Relaxed structures: Zr6NiIn2

In Zr6NiIn2, a fraction x of the In atoms was replaced by Ga. Every composition used one cell of 9 atoms with 2 of these sites, and the atoms and the lattice relaxed.

Zr6NiIn2 (P-62m), relaxed in OFR2 (VASP):
{"group": "P-62m", "cell": {"a": 8.033, "c": 3.403}, "sites": [["In", "2d", "1/3", "2/3", 0.5], ["Ni", "1a", 0, 0, 0], ["Zr", "3f", 0, 0.3932, 0], ["Zr", "3g", 0, 0.7539, 0.5]]}

Zr6NiIn2 (P-62m), relaxed in HSE12 (our DFT code):
{"group": "P-62m", "cell": {"a": 8.076, "c": 3.435}, "sites": [["In", "2d", "1/3", "2/3", 0.5], ["Ni", "1a", 0, 0, 0], ["Zr", "3f", 0, 0.3946, 0], ["Zr", "3g", 0, 0.7577, 0.5]]}

Zr6NiInGa (P-6), relaxed in PBEsol (our DFT code):
{"group": "P-6", "cell": {"a": 7.882, "c": 3.357}, "sites": [["Ga", "1d", "1/3", "2/3", 0.5], ["In", "1f", "2/3", "1/3", 0.5], ["Ni", "1a", 0, 0, 0], ["Zr", "3j", 0.0158, 0.4075, 0], ["Zr", "3k", 0.0022, 0.7505, 0.5]]}

Zr6NiInGa (P-6), relaxed in OFR2 (VASP):
{"group": "P-6", "cell": {"a": 7.906, "c": 3.378}, "sites": [["Ga", "1d", "1/3", "2/3", 0.5], ["In", "1f", "2/3", "1/3", 0.5], ["Ni", "1a", 0, 0, 0], ["Zr", "3j", 0.0157, 0.4085, 0], ["Zr", "3k", 0.0021, 0.7513, 0.5]]}

Zr6NiInGa (P-6), relaxed in HSE06 (our DFT code):
{"group": "P-6", "cell": {"a": 7.96, "c": 3.402}, "sites": [["Ga", "1d", "1/3", "2/3", 0.5], ["In", "1f", "2/3", "1/3", 0.5], ["Ni", "1a", 0, 0, 0], ["Zr", "3j", 0.0151, 0.4089, 0], ["Zr", "3k", 0.0023, 0.7536, 0.5]]}

Zr6NiInGa (P-6), relaxed in HSE12 (our DFT code):
{"group": "P-6", "cell": {"a": 7.959, "c": 3.405}, "sites": [["Ga", "1d", "1/3", "2/3", 0.5], ["In", "1f", "2/3", "1/3", 0.5], ["Ni", "1a", 0, 0, 0], ["Zr", "3j", 0.0155, 0.4093, 0], ["Zr", "3k", 0.0021, 0.7545, 0.5]]}

Zr6NiGa2 (P-62m), relaxed in OFR2 (VASP):
{"group": "P-62m", "cell": {"a": 7.766, "c": 3.361}, "sites": [["Ga", "2d", "1/3", "2/3", 0.5], ["Ni", "1a", 0, 0, 0], ["Zr", "3f", 0, 0.405, 0], ["Zr", "3g", 0, 0.7464, 0.5]]}

Zr6NiGa2 (P-62m), relaxed in HSE06 (our DFT code):
{"group": "P-62m", "cell": {"a": 7.832, "c": 3.378}, "sites": [["Ga", "2d", "1/3", "2/3", 0.5], ["Ni", "1a", 0, 0, 0], ["Zr", "3f", 0, 0.4049, 0], ["Zr", "3g", 0, 0.7481, 0.5]]}

Zr6NiGa2 (P-62m), relaxed in HSE12 (our DFT code):
{"group": "P-62m", "cell": {"a": 7.831, "c": 3.381}, "sites": [["Ga", "2d", "1/3", "2/3", 0.5], ["Ni", "1a", 0, 0, 0], ["Zr", "3f", 0, 0.405, 0], ["Zr", "3g", 0, 0.7488, 0.5]]}
